Relaxed structures: I41/amd ZrSiO4(110) on R-3m CuRhO2(01-12)

2 cells of ZrSiO4(110) on 3 of CuRhO2(01-12), with [001] along [01-1-1]; the film is strained by −0.5% and −1.4% in the plane and +1.2% along its normal. The learned potential PET-MAD placed the film on the substrate, for up to three pairs of terminations. DFT then relaxed up to 6 Å on each side of the interface, with the rest of the substrate held and the rest of the film rigid, and the same atoms of each slab alone.

The interface (27 Cu, 118 O, 27 Rh, 16 Si and 16 Zr atoms), relaxed in r2SCAN+rVV10:
204
Lattice="0 5.9614 0 -9.2158 0 0 0 0 56" pbc="T T F"
O -6.148 1.341 7.415
O -3.076 1.341 7.415
O -0.004 1.341 7.415
Rh -7.684 2.519 7.888
Rh -4.612 2.519 7.888
Rh -1.54 2.519 7.888
Cu -6.148 5.627 8.076
Cu -3.076 5.627 8.076
Cu -0.004 5.627 8.076
O -6.148 3.828 8.408
O -3.076 3.828 8.408
O -0.004 3.828 8.408
O -7.679 2.162 9.851
O -4.607 2.162 9.851
O -1.535 2.162 9.851
Cu -7.677 0.379 10.312
Cu -4.605 0.379 10.312
Cu -1.533 0.379 10.312
Rh -6.145 3.388 10.404
Rh -3.073 3.388 10.404
Rh -0.001 3.388 10.404
O -7.681 4.618 10.95
O -4.609 4.618 10.95
O -1.537 4.618 10.95
O -6.144 2.958 12.412
O -3.072 2.958 12.412
O 0 2.958 12.412
Cu -6.144 1.212 12.956
Cu -3.072 1.212 12.956
Cu 0 1.212 12.956
Rh -7.68 4.193 12.956
Rh -4.608 4.193 12.956
Rh -1.536 4.193 12.956
O -6.144 5.429 13.5
O -3.072 5.429 13.5
O 0 5.429 13.5
O -7.68 3.749 14.952
O -4.608 3.749 14.952
O -1.536 3.749 14.952
Cu -7.68 2.004 15.496
Cu -4.608 2.004 15.496
Cu -1.536 2.004 15.496
Rh -6.144 4.985 15.496
Rh -3.072 4.985 15.496
Rh 0 4.985 15.496
O -7.68 0.259 16.04
O -4.608 0.259 16.04
O -1.536 0.259 16.04
O -6.144 4.541 17.492
O -3.072 4.541 17.492
O 0 4.541 17.492
Cu -6.144 2.796 18.036
Cu -3.072 2.796 18.036
Cu 0 2.796 18.036
Rh -7.68 5.776 18.036
Rh -4.608 5.776 18.036
Rh -1.536 5.776 18.036
O -6.144 1.05 18.58
O -3.072 1.05 18.58
O 0 1.05 18.58
O -7.68 5.332 20.032
O -4.608 5.332 20.032
O -1.536 5.332 20.032
Rh -6.144 0.606 20.576
Rh -3.072 0.606 20.576
Rh 0 0.606 20.576
Cu -7.68 3.587 20.576
Cu -4.608 3.587 20.576
Cu -1.536 3.587 20.576
O -7.68 1.841 21.12
O -4.608 1.841 21.12
O -1.536 1.841 21.12
O -6.144 0.163 22.572
O -3.072 0.163 22.572
O 0 0.163 22.572
Rh -7.68 1.398 23.116
Rh -4.608 1.398 23.116
Rh -1.536 1.398 23.116
Cu -6.144 4.378 23.116
Cu -3.072 4.378 23.116
Cu 0 4.378 23.116
O -6.144 2.633 23.66
O -3.072 2.633 23.66
O 0 2.633 23.66
O -7.696 0.969 25.114
O -4.607 0.973 25.114
O -1.534 0.958 25.121
Rh -6.157 2.209 25.655
Rh -3.074 2.201 25.658
Rh -0.001 2.195 25.673
Cu -7.72 5.203 25.735
Cu -4.597 5.196 25.706
Cu -1.515 5.21 25.821
O -7.697 3.434 26.233
O -4.613 3.418 26.197
O -1.522 3.412 26.253
O -9.197 1.696 27.635
O -3.098 1.74 27.633
O -6.174 1.795 27.635
Cu -6.224 0.004 27.925
Cu -2.997 5.883 27.929
Cu -0.041 5.861 28.04
Rh -1.551 2.93 28.206
Rh -7.688 2.997 28.216
Rh -4.641 3.086 28.182
O -3.03 4.168 28.555
O -6.206 4.306 28.577
O -0.018 4.173 28.886
O -0.213 0.368 30.245
O -7.712 2.613 30.24
O -3.363 5.879 30.239
O -4.699 3.175 30.258
Si -3.965 4.514 30.947
Si -8.587 1.493 31.028
Zr -8.647 4.495 31.008
Zr -4.011 1.514 31.272
O -7.677 0.427 31.887
O -0.284 2.582 31.866
O -3.014 3.505 31.86
O -4.922 5.447 31.937
O -2.537 1.117 32.631
O -5.459 1.895 32.646
O -7.197 4.044 32.568
O -0.809 4.914 32.564
Si -1.662 0.013 33.446
Zr -1.668 3.018 33.438
Zr -6.32 5.931 33.439
Si -6.351 2.991 33.454
O -0.806 1.083 34.298
O -7.199 1.914 34.307
O -5.479 4.038 34.33
O -2.529 4.913 34.305
O -4.849 0.424 34.936
O -3.144 2.571 34.932
O -0.246 3.42 34.934
O -7.755 5.54 34.939
Zr -8.607 1.497 35.809
Si -3.998 1.498 35.807
Si -8.606 4.479 35.807
Zr -3.999 4.478 35.809
O -3.158 0.428 36.685
O -4.842 2.567 36.683
O -7.766 3.409 36.685
O -0.234 5.548 36.683
O -7.146 1.078 37.298
O -0.855 1.919 37.296
O -2.538 4.059 37.298
O -5.463 4.899 37.296
Si -6.304 0.008 38.174
Zr -1.694 0.009 38.171
Zr -6.301 2.989 38.171
Si -1.696 2.989 38.174
O -5.457 1.078 39.048
O -2.541 1.918 39.049
O -0.849 4.059 39.048
O -7.149 4.899 39.049
O -0.235 0.427 39.661
O -7.759 2.569 39.663
O -4.843 3.408 39.661
O -3.151 5.55 39.663
Si -8.606 1.498 40.536
Zr -3.999 1.497 40.538
Zr -8.607 4.478 40.538
Si -3.998 4.479 40.536
O -7.766 0.428 41.415
O -0.234 2.567 41.413
O -3.158 3.409 41.415
O -4.842 5.548 41.413
O -2.538 1.078 42.027
O -5.463 1.919 42.025
O -7.146 4.059 42.027
O -0.855 4.899 42.025
Zr -6.301 0.009 42.9
Si -1.696 0.008 42.904
Si -6.304 2.989 42.904
Zr -1.694 2.989 42.9
O -0.847 1.075 43.777
O -7.151 1.921 43.777
O -5.455 4.056 43.777
O -2.543 4.902 43.777
O -4.846 0.43 44.386
O -3.151 2.567 44.386
O -0.238 3.411 44.386
O -7.759 5.547 44.386
Si -3.998 1.499 45.247
Si -8.606 4.479 45.247
Zr -8.607 1.497 45.277
Zr -3.999 4.478 45.277
O -3.113 0.437 46.103
O -4.884 2.559 46.103
O -7.721 3.418 46.103
O -0.277 5.54 46.103
O -7.269 0.979 46.819
O -0.731 2.017 46.818
O -2.661 3.96 46.819
O -5.339 4.997 46.818
Zr -1.695 0.007 47.531
Zr -6.303 2.988 47.531
Si -6.303 0.008 47.776
Si -1.695 2.989 47.776
O -5.699 1.308 48.575
O -2.298 1.689 48.575
O -1.091 4.289 48.575
O -6.906 4.669 48.575

The strained slab of I41/amd ZrSiO4(110) alone (64 O, 16 Si and 16 Zr atoms), relaxed in r2SCAN+rVV10:
96
Lattice="0 5.9614 0 -9.2158 0 0 0 0 32" pbc="T T F"
O -0.028 0.218 6.792
O -8.005 2.81 6.793
O -4.636 3.199 6.792
O -3.397 5.791 6.793
Si -8.625 1.514 7.585
Si -4.017 4.495 7.585
Zr -4.018 1.514 7.815
Zr -8.625 4.495 7.815
O -7.664 0.537 8.538
O -0.372 2.491 8.536
O -3.057 3.518 8.538
O -4.98 5.471 8.536
O -2.596 1.089 9.254
O -5.44 1.938 9.253
O -7.204 4.07 9.254
O -0.832 4.919 9.253
Zr -6.321 0.024 10.081
Si -1.714 0.024 10.107
Si -6.322 3.004 10.107
Zr -1.713 3.004 10.081
O -0.862 1.09 10.968
O -7.172 1.938 10.969
O -5.47 4.07 10.968
O -2.564 4.919 10.969
O -4.867 0.447 11.577
O -3.167 2.581 11.579
O -0.259 3.428 11.577
O -7.774 5.562 11.579
Zr -8.626 1.513 12.455
Si -4.017 1.514 12.452
Si -8.625 4.495 12.452
Zr -4.018 4.494 12.455
O -3.177 0.444 13.331
O -4.861 2.583 13.329
O -7.785 3.425 13.331
O -0.253 5.564 13.329
O -7.165 1.094 13.943
O -0.874 1.935 13.941
O -2.557 4.075 13.943
O -5.481 4.915 13.941
Si -6.323 0.024 14.82
Zr -1.712 0.025 14.817
Zr -6.32 3.006 14.817
Si -1.715 3.005 14.82
O -5.476 1.094 15.694
O -2.56 1.934 15.695
O -0.868 4.075 15.694
O -7.168 4.915 15.695
O -0.254 0.443 16.306
O -7.778 2.585 16.309
O -4.862 3.424 16.306
O -3.17 5.566 16.309
Si -8.625 1.514 17.181
Zr -4.018 1.513 17.184
Zr -8.626 4.494 17.184
Si -4.017 4.495 17.181
O -7.785 0.444 18.06
O -0.253 2.583 18.058
O -3.177 3.425 18.06
O -4.861 5.564 18.058
O -2.557 1.094 18.672
O -5.481 1.935 18.671
O -7.165 4.075 18.672
O -0.874 4.915 18.671
Zr -6.32 0.025 19.546
Si -1.715 0.024 19.549
Si -6.323 3.005 19.549
Zr -1.712 3.006 19.546
O -0.866 1.091 20.423
O -7.17 1.938 20.423
O -5.474 4.072 20.423
O -2.562 4.918 20.423
O -4.865 0.447 21.032
O -3.17 2.583 21.032
O -0.257 3.427 21.032
O -7.778 5.564 21.032
Zr -8.626 1.513 21.922
Si -4.017 1.515 21.892
Si -8.625 4.495 21.892
Zr -4.018 4.494 21.922
O -3.132 0.454 22.749
O -4.903 2.576 22.748
O -7.74 3.434 22.749
O -0.295 5.556 22.748
O -7.288 0.995 23.464
O -0.75 2.033 23.463
O -2.68 3.976 23.464
O -5.358 5.013 23.463
Zr -1.714 0.023 24.177
Zr -6.322 3.004 24.177
Si -6.322 0.024 24.422
Si -1.714 3.005 24.422
O -5.718 1.324 25.22
O -2.317 1.705 25.22
O -1.11 4.305 25.22
O -6.925 4.685 25.22
